Relaxed structures from a DFT study of a Ga dangling bond (backed by two As and one O) near the interface of Al2O3 on cation-terminated In0.5Ga0.5As(001)

They can include metastable forms and reference structures, such as a clean host or a free molecule. Learned potentials proposed many of the starting structures, and made any amorphous part.

A reaction's end (Al58As48Ga28H3In28O98, charge +1), relaxed in r2SCAN:
263
Lattice="11.849 0 0 0 11.7451 0 0.4268 0.5867 31.418" pbc="T T T"
In 0.447 0.104 0.028
Ga 9.129 3.133 0.108
O 7.874 10.577 0.124
In 11.425 6.608 0.273
In 6.155 0.052 0.464
Ga 2.392 3.529 0.696
Ga 2.922 9.173 0.846
Ga 8.973 9.266 0.838
As 4.435 4.734 1.496
As 7.669 1.808 1.655
As 10.262 4.714 1.679
As 1.559 7.466 1.814
As 7.536 7.454 1.766
As 1.594 1.595 1.902
As 10.558 10.767 1.881
As 4.427 10.634 2.004
In 5.947 3.235 3.104
Ga 9.022 0.345 3.223
In 11.828 3.217 3.224
Ga 3.072 6.071 3.205
Ga 8.889 6.063 3.268
In 5.988 8.962 3.294
In 0.089 9.101 3.32
Ga 3.044 0.323 3.446
As 7.643 10.524 4.625
As 4.476 1.794 4.744
As 1.687 4.622 4.658
As 7.526 4.62 4.707
As 4.342 7.561 4.727
As 10.305 7.564 4.681
As 10.281 1.79 4.761
As 1.69 10.528 4.803
In 0.093 6.125 6.146
Ga 8.966 9.064 6.145
In 6.053 0.224 6.155
In 11.905 0.286 6.2
Ga 3.049 3.209 6.189
Ga 8.913 3.216 6.217
In 5.985 6.124 6.194
Ga 3.034 9.056 6.238
As 1.681 1.747 7.643
As 10.328 4.671 7.629
As 7.592 7.622 7.624
As 4.429 10.535 7.64
As 10.31 10.528 7.628
As 7.591 1.714 7.665
As 4.392 4.665 7.659
As 1.659 7.589 7.658
Ga 8.97 0.249 9.119
Ga 3.048 0.264 9.098
In 5.996 3.198 9.131
In 11.917 3.202 9.124
Ga 3.035 6.13 9.115
Ga 8.973 6.154 9.084
In 6.002 9.07 9.136
In 11.9 9.068 9.116
As 1.657 10.551 10.548
As 4.398 1.728 10.577
As 10.338 1.71 10.585
As 1.655 4.699 10.573
As 7.616 4.696 10.555
As 4.412 7.566 10.579
As 10.331 7.578 10.586
As 7.61 10.533 10.585
In 6.046 0.302 12.045
Ga 3.025 3.226 12.003
Ga 8.986 3.231 12.016
Ga 3.001 9.041 11.975
Ga 8.957 9.038 12.04
In 11.935 0.251 12.086
In 6.043 6.141 12.087
In 11.933 6.142 12.105
As 4.391 10.503 13.359
As 1.652 1.822 13.487
As 7.629 1.818 13.494
As 4.41 4.651 13.488
As 10.312 10.482 13.501
As 10.355 4.637 13.554
As 7.649 7.589 13.582
As 1.665 7.651 13.554
Ga 3.074 0.277 14.745
Ga 8.995 0.298 14.889
Ga 3.055 6.126 14.932
In 5.987 9.144 14.901
In 5.968 3.198 15.016
In 11.933 3.219 15.117
Ga 9.016 6.067 15.069
In 11.807 8.997 15.076
As 1.612 10.71 16.202
As 4.5 1.469 16.329
As 7.464 10.774 16.301
As 4.501 7.564 16.378
As 10.372 1.58 16.498
As 7.646 4.547 16.528
As 1.776 4.717 16.485
As 10.379 7.44 16.682
Ga 2.909 9.064 17.399
Ga 8.765 9.125 17.492
Ga 3.084 2.919 17.622
In 6.427 6.456 17.791
In 0.441 0.492 18.017
Ga 8.887 2.829 18.001
O 1.534 8.014 18.139
In 6.096 0.404 18.278
In 0.5 6.201 18.297
O 7.386 8.177 18.384
O 1.636 2.133 18.577
O 7.862 1.506 18.922
O 4.356 3.343 18.934
H 9.659 3.717 19.011
O 2.828 10.037 19.075
O 8.764 10.181 19.115
O 3.401 6.039 19.499
O 4.351 0.716 19.593
Al 1.37 8.998 19.575
O 5.746 10.267 19.664
O 0.761 4.64 19.754
Al 4.606 4.851 19.774
O 6.099 5.842 19.786
Al 7.239 9.314 19.752
O 11.518 9.349 19.818
O 11.687 11.774 19.95
Al 1.182 2.97 20.061
Al 10.213 10.657 20.116
Al 4.059 10.801 20.131
O 11.823 6.976 20.462
Al 4.403 2.26 20.567
Al 8.043 1.49 20.742
O 11.497 2.516 20.808
O 6.304 2.217 20.897
O 2.295 8.333 20.933
Al 3.137 6.831 20.983
O 9.606 0.509 21.108
O 2.632 2.945 21.08
Al 0.504 5.531 21.237
O 7.229 8.229 21.191
Al 11.035 8.357 21.323
O 4.787 4.043 21.366
Al 6.237 6.73 21.35
O 9.624 9.563 21.409
O 8.599 3.114 21.493
Al 11.458 0.859 21.617
O 3.224 10.633 21.786
Al 10.33 3.303 21.927
Al 6.744 3.707 21.899
O 7.378 11.944 21.923
O 2.167 5.679 21.986
O 4.59 6.947 21.98
O 4.336 1.216 22.168
O 11.003 4.923 22.219
O 1.282 0.938 22.377
Al 3.114 4.094 22.424
O 6.969 5.456 22.352
O 9.928 7.407 22.462
Al 8.528 8.573 22.488
O 0.37 9.069 22.506
Al 2.188 9.262 22.45
Al 6.017 1.111 22.604
Al 9.012 11.511 22.801
Al 2.905 12.117 22.808
O 10.894 11.466 23.029
O 11.045 2.342 23.242
O 6.555 2.721 23.356
Al 10.326 6.041 23.469
O 1.648 3.762 23.599
O 2.909 8.11 23.619
O 4.199 4.764 23.693
O 8.584 9.981 23.666
Al 1.074 2.078 23.773
Al 3.847 6.576 23.784
O 7.636 7.703 23.83
Al 11.839 10.24 23.799
O 8.866 1.185 23.954
Al 7.328 5.999 24.032
O 1.823 10.351 24.051
O 9 5.187 24.23
O 2.834 1.298 24.35
O 6.195 0.487 24.382
O 11.795 6.374 24.427
Al 7.361 1.801 24.601
Al 1.226 5.122 24.714
O 5.305 6.818 24.743
Al 10.353 1.692 24.882
Al 2.431 9 25.075
Al 8.206 8.954 25.088
O 12.129 1.47 25.222
Al 5.082 4.68 25.236
O 6.846 4.805 25.248
O 11.058 9.563 25.222
O 2.673 5.953 25.252
O 6.387 9.566 25.395
O 9.509 7.577 25.551
Al 8.582 4.152 25.698
Al 11.44 7.778 25.686
O 10.278 3.365 25.782
Al 3.728 1.48 25.864
Al 5.425 8.178 25.887
Al 6.107 11.246 25.854
O 4.669 3.042 25.976
O 7.864 2.535 26.077
O 1.282 8.324 26.202
O 3.76 8.797 26.192
O 9.794 0.51 26.271
O 1.076 4.322 26.303
O 4.611 11.84 26.557
O 8.63 9.713 26.688
Al 10.325 10.512 26.678
Al 0.773 1.06 26.824
O 4.573 5.37 26.916
Al 2.656 5.123 27.001
O 11.182 6.573 27.042
Al 9.417 6.658 27.046
O 12.135 11.183 27.038
O 2.427 1.504 27.114
Al 11.463 3.683 27.082
O 6.614 7.491 27.074
O 8.777 5.042 27.249
O 6.977 12.072 27.212
Al 8.499 1.274 27.351
Al 2.638 8.121 27.572
Al 4.899 3.676 27.734
O 11.613 2.093 27.877
O 1.97 6.47 27.985
Al 7.67 8.845 28.02
Al 5.641 6.348 28.113
O 3.133 3.821 28.209
O 10.854 9.463 28.203
Al 12.153 6.227 28.436
O 4.219 7.613 28.362
O 6.112 9.74 28.448
Al 5.442 12.133 28.356
O 4.941 2.129 28.534
O 8.902 2.664 28.538
O 6.327 4.618 28.468
O 8.898 7.461 28.464
Al 0.393 10.432 28.596
Al 3.105 1.957 28.737
Al 8.073 4.214 28.701
O 11.809 4.512 28.692
O 1.986 9.539 28.676
O 9.25 12.048 28.818
O 3.731 11.914 29.138
Al 10.543 1.46 29.194
Al 10.025 8.481 29.447
Al 5.228 8.595 29.413
O 8.471 9.498 29.516
O 6.208 7.131 29.736
O 11.471 7.196 29.674
O 11.779 11.808 29.68
H 3.609 5.361 29.776
Al 3.044 10.484 29.752
Al 8.08 11.152 29.772
O 6.535 12.044 29.838
O 1.831 2.194 29.989
Al 0.672 3.545 30.022
H 4.07 5.738 30.226
O 8.379 4.745 30.421
O 10.935 2.683 30.574
O 4.199 9.39 30.576
O 1.423 4.711 31.124
O 10.46 8.799 31.182
O 2.151 10.789 31.24
In 7.062 6.25 31.375

A reaction's end (Al58As48Ga28H3In28O98, charge +1), relaxed in r2SCAN:
263
Lattice="11.849 0 0 0 11.7451 0 0.4268 0.5867 31.418" pbc="T T T"
Ga 9.131 3.139 0.095
O 7.892 10.608 0.123
In 11.426 6.663 0.27
In 6.147 0.071 0.45
Ga 9.005 9.312 0.839
Ga 2.926 9.181 0.851
H 2.659 2.411 1.526
As 4.438 4.867 1.483
As 7.667 1.823 1.64
As 10.279 4.736 1.646
As 1.551 7.493 1.824
As 7.579 7.494 1.756
As 10.584 10.816 1.89
As 1.525 1.481 2.01
As 4.434 10.639 2.006
In 5.926 3.268 3.045
Ga 9.029 0.384 3.228
In 11.871 3.301 3.198
Ga 3.094 6.127 3.199
Ga 8.903 6.078 3.257
In 6.015 8.977 3.288
In 0.084 9.119 3.33
Ga 3.033 0.238 3.52
As 7.66 10.548 4.622
As 4.473 1.806 4.709
As 10.315 1.842 4.732
As 7.52 4.626 4.677
As 1.727 4.658 4.652
As 4.361 7.596 4.736
As 10.309 7.572 4.684
As 1.674 10.49 4.871
In 6.059 0.253 6.139
In 0.109 6.137 6.143
Ga 8.972 9.078 6.145
In 11.896 0.32 6.202
Ga 3.064 3.217 6.179
Ga 8.92 3.231 6.195
In 5.998 6.135 6.182
Ga 3.054 9.046 6.279
As 1.691 1.764 7.639
As 10.332 4.685 7.617
As 7.599 7.633 7.621
As 10.316 10.543 7.626
As 4.444 10.56 7.641
As 7.604 1.73 7.655
As 4.406 4.674 7.652
As 1.668 7.583 7.678
Ga 3.056 0.279 9.098
Ga 8.973 0.26 9.116
In 6.008 3.208 9.125
In 11.92 3.215 9.118
Ga 3.046 6.125 9.123
Ga 8.982 6.165 9.079
In 6.01 9.083 9.133
In 11.907 9.082 9.115
As 1.666 10.563 10.546
As 4.408 1.74 10.576
As 10.345 1.72 10.581
As 1.66 4.701 10.577
As 7.625 4.706 10.552
As 4.421 7.575 10.576
As 10.338 7.589 10.584
As 7.617 10.543 10.585
In 6.051 0.309 12.045
Ga 3.03 3.23 12.006
Ga 8.992 3.238 12.014
Ga 3.007 9.047 11.972
Ga 8.963 9.045 12.04
In 11.94 0.259 12.084
In 6.051 6.149 12.085
In 11.939 6.15 12.103
As 4.396 10.508 13.359
As 1.657 1.826 13.488
As 7.634 1.825 13.493
As 4.415 4.658 13.487
As 10.318 10.489 13.5
As 10.36 4.643 13.553
As 7.655 7.595 13.582
As 1.67 7.658 13.552
Ga 3.077 0.278 14.747
Ga 8.997 0.302 14.889
Ga 3.059 6.131 14.931
In 5.99 9.147 14.902
In 5.971 3.203 15.016
In 11.935 3.223 15.116
Ga 9.021 6.073 15.069
In 11.811 9.001 15.075
As 1.617 10.711 16.205
As 4.504 1.472 16.328
As 7.468 10.777 16.302
As 4.504 7.568 16.379
As 10.375 1.583 16.498
As 7.651 4.549 16.527
As 1.778 4.721 16.484
As 10.385 7.443 16.683
Ga 2.91 9.065 17.404
Ga 8.768 9.126 17.493
Ga 3.082 2.918 17.619
In 6.429 6.455 17.79
In 0.441 0.49 18.018
Ga 8.888 2.828 18.001
O 1.536 8.015 18.145
In 6.096 0.403 18.279
In 0.507 6.2 18.302
O 7.388 8.177 18.383
O 1.634 2.133 18.574
O 7.865 1.504 18.922
O 4.353 3.341 18.932
H 9.657 3.717 19.014
O 2.829 10.036 19.082
O 8.765 10.178 19.116
O 3.392 6.035 19.5
O 4.351 0.713 19.594
Al 1.372 8.997 19.582
O 5.746 10.264 19.666
O 0.756 4.636 19.757
Al 4.602 4.85 19.773
O 6.093 5.842 19.784
Al 7.239 9.311 19.753
O 11.52 9.346 19.824
O 11.686 11.771 19.95
Al 1.178 2.966 20.06
Al 10.215 10.653 20.118
Al 4.061 10.798 20.137
O 11.823 6.972 20.466
Al 4.401 2.259 20.565
Al 8.044 1.485 20.741
O 11.495 2.511 20.81
O 6.303 2.214 20.895
O 2.296 8.332 20.941
Al 3.132 6.827 20.985
O 9.607 0.503 21.111
O 2.627 2.94 21.079
Al 0.498 5.525 21.241
O 7.228 8.224 21.189
Al 6.233 6.726 21.35
Al 11.037 8.353 21.328
O 4.783 4.038 21.364
O 9.624 9.558 21.411
O 8.598 3.109 21.493
Al 11.457 0.854 21.621
O 3.226 10.629 21.795
Al 10.328 3.297 21.929
Al 6.743 3.703 21.898
O 7.377 11.939 21.918
O 2.163 5.674 21.988
O 4.585 6.941 21.98
O 4.335 1.217 22.167
O 10.998 4.918 22.222
O 1.281 0.931 22.379
Al 3.107 4.087 22.423
O 6.963 5.451 22.351
O 9.929 7.403 22.466
Al 8.527 8.566 22.487
O 0.371 9.063 22.512
Al 2.19 9.258 22.462
Al 6.016 1.107 22.598
Al 9.011 11.504 22.801
Al 2.907 12.117 22.807
O 10.893 11.459 23.034
O 11.043 2.333 23.242
O 6.552 2.715 23.355
Al 10.319 6.034 23.475
O 1.643 3.755 23.601
O 2.913 8.104 23.63
O 4.192 4.755 23.69
O 8.579 9.975 23.666
Al 1.073 2.07 23.778
Al 3.843 6.565 23.784
O 7.634 7.695 23.827
Al 11.838 10.232 23.806
O 8.863 1.179 23.952
Al 7.312 5.993 24.034
O 1.821 10.336 24.067
O 8.989 5.183 24.233
O 6.192 0.478 24.373
O 2.829 1.29 24.352
O 11.789 6.362 24.436
Al 7.356 1.793 24.599
Al 1.225 5.112 24.722
O 5.31 6.804 24.732
Al 10.349 1.684 24.881
Al 8.202 8.945 25.085
Al 2.429 8.983 25.091
O 12.125 1.468 25.227
Al 5.072 4.663 25.233
O 6.835 4.792 25.247
O 11.05 9.552 25.224
O 2.671 5.943 25.258
O 6.377 9.55 25.385
O 9.5 7.569 25.554
Al 8.57 4.145 25.699
Al 11.432 7.768 25.694
O 10.267 3.359 25.78
Al 6.101 11.231 25.838
Al 3.724 1.465 25.869
Al 5.422 8.161 25.878
O 4.653 3.033 25.968
O 7.855 2.525 26.078
O 1.273 8.309 26.212
O 3.756 8.756 26.216
O 9.786 0.501 26.267
O 1.076 4.306 26.31
O 4.599 11.808 26.54
O 8.614 9.706 26.686
Al 10.313 10.504 26.673
Al 0.771 1.052 26.828
O 4.568 5.355 26.912
Al 2.654 5.109 27.017
O 11.166 6.561 27.047
Al 9.402 6.651 27.049
O 12.134 11.174 27.034
O 2.426 1.5 27.12
Al 11.455 3.673 27.079
O 6.594 7.48 27.077
O 6.972 12.048 27.199
Al 8.488 1.264 27.347
O 8.758 5.036 27.252
Al 2.627 8.091 27.587
Al 4.895 3.657 27.731
O 11.598 2.082 27.871
O 1.948 6.45 27.992
Al 7.647 8.842 28.018
Al 5.634 6.329 28.116
O 3.141 3.821 28.243
O 10.84 9.453 28.191
Al 5.439 12.092 28.342
Al 12.132 6.213 28.446
O 4.189 7.552 28.413
O 6.072 9.72 28.439
O 4.944 2.088 28.477
O 8.888 2.657 28.543
O 6.311 4.603 28.477
O 8.881 7.463 28.461
Al 12.232 10.415 28.589
Al 3.115 1.934 28.748
Al 8.062 4.209 28.709
O 11.787 4.498 28.691
O 1.976 9.519 28.681
O 9.242 12.043 28.808
O 3.732 11.894 29.138
Al 10.535 1.453 29.191
Al 10.007 8.485 29.441
Al 5.213 8.566 29.424
O 8.447 9.497 29.517
O 6.211 7.115 29.737
O 11.445 7.188 29.678
Al 3.042 10.463 29.749
O 11.749 11.781 29.674
Al 8.084 11.156 29.778
O 6.529 12.024 29.832
O 1.778 2.128 29.949
Al 0.683 3.527 30.002
O 8.377 4.755 30.421
O 10.94 2.68 30.574
O 4.196 9.377 30.584
H 4.195 3.23 30.671
O 1.557 4.674 31.033
O 10.479 8.849 31.162
O 2.15 10.779 31.233
In 0.881 0.68 31.407
Ga 3.278 4.256 31.379
In 7.071 6.277 31.397

A reaction's end (Al58As48Ga28H3In28O98, charge +1), relaxed in r2SCAN:
263
Lattice="11.849 0 0 0 11.7451 0 0.4268 0.5867 31.418" pbc="T T T"
In 0.462 0.121 0.037
Ga 9.14 3.152 0.091
Ga 2.57 3.324 0.122
O 7.878 10.592 0.112
In 11.464 6.59 0.247
In 6.119 0.033 0.435
Ga 8.988 9.276 0.817
Ga 2.917 9.18 0.853
As 4.243 4.904 1.354
As 7.708 1.754 1.614
As 10.294 4.713 1.662
As 7.556 7.469 1.749
As 1.692 1.696 1.795
As 1.561 7.476 1.831
As 10.569 10.768 1.869
H 4.682 3.604 2.044
As 4.438 10.626 2.014
In 0.065 3.206 3.135
Ga 9.07 0.33 3.243
Ga 3.064 6.095 3.248
Ga 8.954 6.107 3.228
In 6.017 8.962 3.295
In 0.112 9.132 3.322
Ga 3.023 0.369 3.361
In 6.308 3.036 3.394
As 7.657 10.536 4.635
As 10.328 1.836 4.728
As 1.69 4.623 4.663
As 4.348 7.599 4.74
As 10.337 7.591 4.687
As 4.466 1.788 4.752
As 7.637 4.734 4.791
As 1.717 10.577 4.787
In 0.119 6.142 6.149
In 6.066 0.225 6.178
In 11.917 0.316 6.185
Ga 3.061 3.245 6.202
In 5.97 6.176 6.229
Ga 3.047 9.101 6.237
Ga 8.988 9.082 6.151
Ga 8.996 3.231 6.25
As 1.7 1.762 7.643
As 7.615 7.646 7.64
As 10.334 10.552 7.625
As 7.62 1.736 7.66
As 4.41 4.679 7.677
As 10.375 4.7 7.663
As 1.679 7.618 7.655
As 4.439 10.554 7.663
Ga 3.061 0.288 9.112
Ga 8.99 0.265 9.121
In 6.024 3.21 9.139
In 11.953 3.213 9.146
Ga 3.047 6.157 9.12
Ga 8.991 6.172 9.101
In 11.916 9.088 9.117
In 6.021 9.089 9.153
As 4.416 1.749 10.585
As 10.355 1.725 10.591
As 1.678 4.723 10.586
As 7.632 4.713 10.566
As 4.427 7.584 10.588
As 10.347 7.601 10.594
As 1.669 10.569 10.555
As 7.629 10.556 10.593
Ga 3.043 3.245 12.015
Ga 9.001 3.244 12.024
Ga 3.01 9.057 11.982
Ga 8.97 9.055 12.049
In 6.058 0.317 12.055
In 11.945 0.263 12.096
In 6.054 6.155 12.097
In 11.944 6.158 12.113
As 4.401 10.516 13.364
As 1.663 1.838 13.49
As 7.64 1.833 13.501
As 4.422 4.667 13.5
As 10.322 10.496 13.511
As 10.365 4.651 13.56
As 7.659 7.604 13.587
As 1.674 7.667 13.561
Ga 3.08 0.288 14.749
Ga 9 0.309 14.898
Ga 3.061 6.14 14.94
In 5.991 9.154 14.91
In 5.977 3.209 15.026
In 11.938 3.229 15.123
Ga 9.024 6.081 15.075
In 11.813 9.007 15.085
As 1.618 10.72 16.207
As 4.505 1.479 16.332
As 7.468 10.784 16.307
As 4.503 7.576 16.386
As 10.378 1.59 16.503
As 7.655 4.557 16.533
As 1.778 4.729 16.488
As 10.384 7.449 16.689
Ga 2.906 9.071 17.409
Ga 8.766 9.132 17.497
Ga 3.078 2.923 17.619
In 6.427 6.46 17.793
In 0.439 0.491 18.025
Ga 8.889 2.833 18.007
O 1.529 8.023 18.145
In 6.093 0.408 18.284
In 0.506 6.204 18.308
O 7.384 8.183 18.383
O 1.629 2.139 18.571
O 7.865 1.507 18.92
O 4.35 3.346 18.93
H 9.657 3.723 19.018
O 2.82 10.041 19.085
O 8.76 10.183 19.12
O 3.383 6.037 19.501
O 4.342 0.716 19.589
Al 1.363 9.002 19.586
O 5.739 10.269 19.665
O 0.75 4.64 19.758
Al 4.594 4.854 19.773
O 6.084 5.847 19.783
Al 7.233 9.317 19.755
O 11.51 9.348 19.826
O 11.683 11.773 19.955
Al 1.171 2.97 20.059
Al 10.209 10.658 20.122
Al 4.054 10.803 20.139
O 11.816 6.975 20.467
Al 4.394 2.261 20.562
Al 8.039 1.485 20.74
O 11.487 2.515 20.804
O 6.297 2.211 20.889
O 2.287 8.334 20.942
Al 3.123 6.829 20.986
O 9.602 0.505 21.112
O 2.622 2.942 21.075
Al 0.49 5.527 21.243
O 7.22 8.227 21.188
Al 11.027 8.356 21.331
O 4.779 4.038 21.36
Al 6.226 6.728 21.351
O 9.615 9.566 21.417
O 8.59 3.11 21.49
Al 11.448 0.862 21.63
O 3.22 10.628 21.796
Al 10.32 3.298 21.925
Al 6.733 3.7 21.895
O 7.368 11.931 21.907
O 2.155 5.675 21.989
O 4.578 6.942 21.979
O 4.327 1.215 22.16
O 10.989 4.918 22.223
O 6.955 5.449 22.346
O 1.275 0.93 22.377
Al 3.099 4.087 22.422
O 9.917 7.403 22.461
Al 8.516 8.567 22.489
O 0.362 9.064 22.515
Al 2.182 9.259 22.465
Al 6.009 1.099 22.59
Al 9.002 11.494 22.795
Al 2.901 12.118 22.804
O 10.884 11.457 23.039
O 11.036 2.319 23.229
O 6.542 2.707 23.348
Al 10.307 6.037 23.473
O 1.631 3.753 23.593
O 2.907 8.106 23.631
O 4.185 4.755 23.685
O 8.567 9.972 23.67
Al 1.07 2.066 23.779
Al 3.833 6.564 23.784
O 7.621 7.693 23.823
Al 11.83 10.232 23.812
O 8.848 1.173 23.94
Al 7.305 5.99 24.03
O 1.813 10.336 24.069
O 8.98 5.18 24.226
O 2.821 1.293 24.347
O 6.181 0.467 24.364
O 11.78 6.367 24.427
Al 7.343 1.783 24.592
Al 1.211 5.112 24.711
O 5.3 6.801 24.734
Al 10.337 1.664 24.868
Al 8.192 8.939 25.089
Al 2.425 8.984 25.094
O 12.115 1.457 25.223
Al 5.064 4.664 25.229
O 6.828 4.788 25.239
O 2.659 5.939 25.248
O 11.041 9.552 25.23
O 6.369 9.54 25.392
O 9.485 7.563 25.544
Al 8.556 4.134 25.688
Al 11.425 7.771 25.69
O 10.248 3.34 25.755
Al 6.087 11.224 25.833
Al 3.715 1.466 25.867
Al 5.414 8.151 25.887
O 4.65 3.031 25.957
O 7.837 2.516 26.069
O 1.267 8.313 26.211
O 3.75 8.753 26.22
O 9.771 0.49 26.255
O 1.054 4.302 26.293
O 4.587 11.805 26.535
O 8.608 9.691 26.695
Al 10.303 10.498 26.688
Al 0.76 1.044 26.828
O 4.56 5.357 26.906
Al 2.641 5.103 27.003
Al 9.395 6.641 27.041
O 11.158 6.573 27.036
O 2.414 1.489 27.113
Al 11.43 3.656 27.05
O 6.583 7.468 27.088
O 12.113 11.172 27.055
O 8.756 5.022 27.241
O 6.958 12.038 27.193
Al 8.474 1.254 27.337
Al 2.615 8.09 27.592
Al 4.882 3.66 27.722
O 11.579 2.072 27.868
O 1.937 6.442 27.978
Al 7.647 8.822 28.027
Al 5.615 6.322 28.126
O 3.124 3.808 28.2
O 10.835 9.446 28.208
Al 5.424 12.104 28.334
Al 12.123 6.197 28.426
O 4.179 7.554 28.417
O 4.933 2.092 28.467
O 8.856 2.635 28.533
O 6.303 4.6 28.471
O 8.878 7.441 28.463
O 6.083 9.703 28.459
O 11.719 4.494 28.645
Al 12.22 10.417 28.614
Al 3.099 1.954 28.738
Al 8.049 4.193 28.695
O 1.967 9.521 28.691
O 9.236 12.016 28.791
O 3.721 11.902 29.141
Al 10.525 1.422 29.192
Al 10.01 8.458 29.448
Al 5.205 8.559 29.433
O 8.451 9.474 29.528
O 11.448 7.17 29.666
O 11.748 11.784 29.707
O 6.186 7.096 29.76
Al 3.033 10.472 29.755
Al 8.071 11.135 29.762
O 6.525 12.026 29.817
O 1.749 2.157 29.922
Al 0.604 3.522 29.952
O 8.362 4.731 30.418
O 10.89 2.67 30.555
O 4.188 9.38 30.588
H 4.147 3.308 30.678
O 1.414 4.682 30.991
O 10.474 8.793 31.175
O 2.145 10.786 31.245
In 7.06 6.229 31.396
